Relaxed structures: MgIr2O6

Films of MgIr2O6 with (001) faces were cut to different thicknesses. Each has the bulk's composition, and bare surfaces. The in-plane lattice was held at the bulk's, and all atoms relaxed.

MgIr2O6 (P42/mnm), relaxed in r2SCAN:
{"group": "P4_2/mnm", "cell": {"a": 4.52, "c": 9.276}, "sites": [["Ir", "4e", 0, 0, 0.3314], ["Mg", "2a", 0, 0, 0], ["O", "4f", 0.1863, 0.8137, 0.5], ["O", "8j", 0.1995, 0.8005, 0.1694]]}

MgIr2O6 (P42/mnm), relaxed in PBEsol:
{"group": "P4_2/mnm", "cell": {"a": 4.516, "c": 9.268}, "sites": [["Ir", "4e", 0, 0, 0.3311], ["Mg", "2a", 0, 0, 0], ["O", "4f", 0.1854, 0.8146, 0.5], ["O", "8j", 0.1994, 0.8006, 0.1699]]}

The (001) surface of MgIr2O6 (P42/mnm), 4.6 Å film, relaxed in r2SCAN:
9
Lattice="4.5201 0 0 0 4.5201 0 0 0 16.149" pbc="T T F"
O 1.221 1.221 6.102
O 3.299 3.299 6.102
Ir 0 0 6.451
O 3.663 0.857 8.075
Mg 2.26 2.26 8.075
O 0.857 3.663 8.075
Ir 0 0 9.698
O 1.221 1.221 10.047
O 3.299 3.299 10.047

The (001) surface of MgIr2O6 (P42/mnm), 4.6 Å film, relaxed in PBEsol:
9
Lattice="4.5162 0 0 0 4.5162 0 0 0 16.149" pbc="T T F"
O 1.221 1.221 6.096
O 3.295 3.295 6.096
Ir 0 0 6.455
O 3.661 0.855 8.075
Mg 2.258 2.258 8.075
O 0.855 3.661 8.075
Ir 0 0 9.694
O 1.221 1.221 10.053
O 3.295 3.295 10.053

The (001) surface of MgIr2O6 (P42/mnm), 9.3 Å film, relaxed in r2SCAN:
18
Lattice="4.5201 0 0 0 4.5201 0 0 0 20.7833" pbc="T T F"
O 1.159 1.159 5.997
O 3.361 3.361 5.997
Ir 0 0 6.669
Mg 2.26 2.26 7.909
O 3.66 0.86 8.087
O 0.86 3.66 8.087
O 1.367 1.367 9.564
O 3.153 3.153 9.564
Ir 0 0 9.727
Ir 2.26 2.26 11.056
O 3.627 0.893 11.22
O 0.893 3.627 11.22
O 1.4 1.4 12.697
O 3.12 3.12 12.697
Mg 0 0 12.874
Ir 2.26 2.26 14.114
O 3.419 1.101 14.787
O 1.101 3.419 14.787

The (001) surface of MgIr2O6 (P42/mnm), 9.3 Å film, relaxed in PBEsol:
18
Lattice="4.5162 0 0 0 4.5162 0 0 0 20.7833" pbc="T T F"
O 1.161 1.161 6
O 3.355 3.355 6
Ir 0 0 6.675
Mg 2.258 2.258 7.898
O 3.661 0.855 8.105
O 0.855 3.661 8.105
O 1.366 1.366 9.565
O 3.15 3.15 9.565
Ir 0 0 9.729
Ir 2.258 2.258 11.055
O 3.625 0.892 11.218
O 0.892 3.625 11.218
O 1.403 1.403 12.678
O 3.113 3.113 12.678
Mg 0 0 12.885
Ir 2.258 2.258 14.108
O 3.419 1.097 14.783
O 1.097 3.419 14.783

The (001) surface of MgIr2O6 (P42/mnm), 13.9 Å film, relaxed in r2SCAN:
27
Lattice="4.5201 0 0 0 4.5201 0 0 0 25.4175" pbc="T T F"
O 1.135 1.135 5.898
O 3.385 3.385 5.898
Ir 0 0 6.619
Mg 2.26 2.26 8
O 3.662 0.858 8.05
O 0.858 3.662 8.05
O 1.372 1.372 9.587
O 3.148 3.148 9.587
Ir 0 0 9.689
Ir 2.26 2.26 11.132
O 3.616 0.904 11.157
O 0.904 3.616 11.157
Mg 0 0 12.709
O 1.42 1.42 12.709
O 3.1 3.1 12.709
O 3.616 0.904 14.261
Ir 2.26 2.26 14.285
O 0.904 3.616 14.261
Ir 0 0 15.729
O 1.372 1.372 15.831
O 3.148 3.148 15.831
O 3.662 0.858 17.367
Mg 2.26 2.26 17.417
O 0.858 3.662 17.367
Ir 0 0 18.798
O 1.135 1.135 19.519
O 3.385 3.385 19.519

The (001) surface of MgIr2O6 (P42/mnm), 13.9 Å film, relaxed in PBEsol:
27
Lattice="4.5162 0 0 0 4.5162 0 0 0 25.4175" pbc="T T F"
O 1.126 1.126 5.869
O 3.39 3.39 5.869
Ir 0 0 6.615
Mg 2.258 2.258 8.007
O 3.664 0.852 8.062
O 0.852 3.664 8.062
O 1.371 1.371 9.592
O 3.145 3.145 9.592
Ir 0 0 9.689
Ir 2.258 2.258 11.132
O 3.613 0.903 11.154
O 0.903 3.613 11.154
Mg 0 0 12.709
O 1.423 1.423 12.709
O 3.093 3.093 12.709
O 3.613 0.903 14.263
Ir 2.258 2.258 14.286
O 0.903 3.613 14.263
Ir 0 0 15.729
O 1.371 1.371 15.825
O 3.145 3.145 15.825
O 3.664 0.852 17.355
Mg 2.258 2.258 17.41
O 0.852 3.664 17.355
Ir 0 0 18.802
O 1.126 1.126 19.549
O 3.39 3.39 19.549

The (001) surface of MgIr2O6 (P42/mnm), 18.5 Å film, relaxed in r2SCAN:
36
Lattice="4.5201 0 0 0 4.5201 0 0 0 30.0517" pbc="T T F"
O 1.137 1.137 5.903
O 3.383 3.383 5.903
Ir 0 0 6.619
O 3.662 0.859 8.049
Mg 2.26 2.26 7.989
O 0.859 3.662 8.049
O 1.371 1.371 9.579
O 3.149 3.149 9.579
Ir 0 0 9.689
Ir 2.26 2.26 11.121
O 3.616 0.904 11.157
O 0.904 3.616 11.157
Mg 0 0 12.728
O 1.419 1.419 12.697
O 3.101 3.101 12.697
O 3.619 0.901 14.283
Ir 2.26 2.26 14.26
O 0.901 3.619 14.283
Ir 0 0 15.792
O 1.359 1.359 15.769
O 3.161 3.161 15.769
Mg 2.26 2.26 17.324
O 3.679 0.841 17.355
O 0.841 3.679 17.355
Ir 0 0 18.931
O 1.356 1.356 18.895
O 3.164 3.164 18.895
Ir 2.26 2.26 20.363
O 3.631 0.889 20.473
O 0.889 3.631 20.473
O 1.402 1.402 22.003
O 3.119 3.119 22.003
Mg 0 0 22.062
Ir 2.26 2.26 23.433
O 3.397 1.123 24.149
O 1.123 3.397 24.149

The (001) surface of MgIr2O6 (P42/mnm), 18.5 Å film, relaxed in PBEsol:
36
Lattice="4.5162 0 0 0 4.5162 0 0 0 30.0517" pbc="T T F"
O 1.127 1.127 5.874
O 3.389 3.389 5.874
Ir 0 0 6.617
Mg 2.258 2.258 7.999
O 3.664 0.852 8.062
O 0.852 3.664 8.062
O 1.37 1.37 9.586
O 3.146 3.146 9.586
Ir 0 0 9.69
Ir 2.258 2.258 11.122
O 3.614 0.903 11.156
O 0.903 3.614 11.156
Mg 0 0 12.728
O 1.421 1.421 12.697
O 3.095 3.095 12.697
O 3.617 0.899 14.287
Ir 2.258 2.258 14.262
O 0.899 3.617 14.287
Ir 0 0 15.79
O 1.359 1.359 15.765
O 3.157 3.157 15.765
Mg 2.258 2.258 17.323
O 3.68 0.837 17.355
O 0.837 3.68 17.355
Ir 0 0 18.93
O 1.355 1.355 18.896
O 3.161 3.161 18.896
Ir 2.258 2.258 20.361
O 3.628 0.888 20.466
O 0.888 3.628 20.466
O 1.406 1.406 21.989
O 3.11 3.11 21.989
Mg 0 0 22.053
Ir 2.258 2.258 23.435
O 3.386 1.131 24.178
O 1.131 3.386 24.178
